Relaxed surfaces of Ni3WMo2Pd3 (Pmmn)

Miller indices refer to the conventional cell with roughly a = 8.1 Å, b = 3.8 Å, c = 8.0 Å. A slab's termination, or an adsorbate's site, needn't be the most stable one. Unless it was free, the lattice is the bulk crystal's, which may come from another functional.

A (001) slab (8 Mo, 12 Ni, 12 Pd and 4 W atoms), relaxed in r2SCAN:
36
Lattice="3.7832 0 0 0 8.0708 0 0 0 29.1784" pbc="T T F"
Pd 2.837 2.018 7.412
Pd 2.837 4.716 7.409
Pd 2.837 7.39 7.409
Mo 0.946 0.683 8.788
Mo 0.946 3.353 8.788
W 0.946 6.053 8.778
Ni 2.837 2.018 10.035
Ni 2.837 4.724 10.021
Ni 2.837 7.382 10.021
Ni 0.946 0.688 11.204
Ni 0.946 3.347 11.204
Ni 0.946 6.053 11.195
Mo 2.837 4.72 12.448
Mo 2.837 7.386 12.448
W 2.837 2.018 12.458
Pd 0.946 0.676 13.837
Pd 0.946 3.359 13.837
Pd 0.946 6.053 13.844
Pd 2.837 2.018 15.334
Pd 2.837 4.712 15.342
Pd 2.837 7.395 15.342
Mo 0.946 0.685 16.73
Mo 0.946 3.351 16.73
W 0.946 6.053 16.721
Ni 2.837 2.018 17.983
Ni 2.837 4.723 17.974
Ni 2.837 7.383 17.974
Ni 0.946 6.053 19.144
Ni 0.946 0.689 19.157
Ni 0.946 3.347 19.157
W 2.837 2.018 20.4
Mo 2.837 4.718 20.391
Mo 2.837 7.388 20.391
Pd 0.946 0.681 21.77
Pd 0.946 3.355 21.77
Pd 0.946 6.053 21.766

A (310) slab (20 Mo, 30 Ni, 30 Pd and 10 W atoms), relaxed in r2SCAN:
90
Lattice="7.9613 0 0 0 13.9267 0 0 0 23.5334" pbc="T T F"
Pd 3.201 1.93 7.27
Pd 4.734 4.248 7.259
Pd 3.202 6.558 7.271
Pd 4.761 8.894 7.27
Pd 3.228 11.212 7.259
Pd 4.759 13.522 7.271
Mo 6.122 1.967 7.513
W 1.847 4.282 7.531
Ni 7.4 4.344 7.542
Mo 6.123 6.597 7.489
Mo 1.84 8.93 7.513
W 6.114 11.245 7.531
Ni 0.562 11.307 7.542
Mo 1.838 13.561 7.489
Ni 0.568 2.024 7.551
Ni 0.565 6.644 7.559
Ni 7.393 8.988 7.551
Ni 7.397 13.608 7.559
W 1.866 1.164 9.519
Pd 4.687 1.164 9.543
Pd 3.263 3.48 9.541
Mo 6.101 3.476 9.496
Mo 1.863 5.826 9.545
Pd 4.708 5.802 9.544
Pd 3.274 8.127 9.543
W 6.096 8.127 9.519
Mo 1.86 10.439 9.496
Pd 4.698 10.443 9.541
Pd 3.253 12.766 9.544
Mo 6.098 12.79 9.545
Ni 7.351 1.196 9.648
Ni 0.625 3.506 9.635
Ni 0.611 8.16 9.648
Ni 7.337 10.47 9.635
Ni 7.338 5.839 9.657
Ni 0.624 12.803 9.657
Ni 0.599 0.424 11.763
Pd 3.232 0.428 11.765
Mo 6.102 0.427 11.757
Mo 1.859 2.761 11.777
Pd 4.73 2.76 11.768
Ni 7.362 2.764 11.77
Ni 0.591 5.076 11.767
Pd 3.249 5.076 11.767
W 6.1 5.076 11.767
Mo 1.859 7.39 11.757
Pd 4.73 7.392 11.765
Ni 7.362 7.387 11.763
Ni 0.599 9.727 11.77
Pd 3.232 9.723 11.768
Mo 6.102 9.724 11.777
W 1.861 12.039 11.767
Pd 4.712 12.039 11.767
Ni 7.37 12.039 11.767
Ni 0.611 1.992 13.885
Ni 7.338 4.312 13.876
Ni 0.625 6.645 13.898
Ni 7.351 8.955 13.885
Ni 0.624 11.275 13.876
Ni 7.337 13.608 13.898
Pd 3.274 2.024 13.991
W 6.096 2.025 14.015
Mo 1.863 4.325 13.988
Pd 4.708 4.349 13.989
Pd 3.263 6.671 13.992
Mo 6.101 6.675 14.037
W 1.866 8.988 14.015
Pd 4.687 8.988 13.991
Pd 3.253 11.313 13.989
Mo 6.098 11.288 13.988
Mo 1.86 13.639 14.037
Pd 4.698 13.635 13.992
Mo 1.84 1.221 16.02
Ni 7.393 1.164 15.983
Ni 0.565 3.507 15.974
Mo 6.123 3.554 16.044
Ni 7.4 5.808 15.991
W 1.847 5.87 16.002
Ni 0.568 8.127 15.983
Mo 6.122 8.184 16.02
Mo 1.838 10.517 16.044
Ni 7.397 10.47 15.974
Ni 0.562 12.771 15.991
W 6.114 12.833 16.002
Pd 4.761 1.258 16.264
Pd 3.202 3.593 16.263
Pd 4.734 5.903 16.275
Pd 3.201 8.221 16.264
Pd 4.759 10.556 16.263
Pd 3.228 12.866 16.275
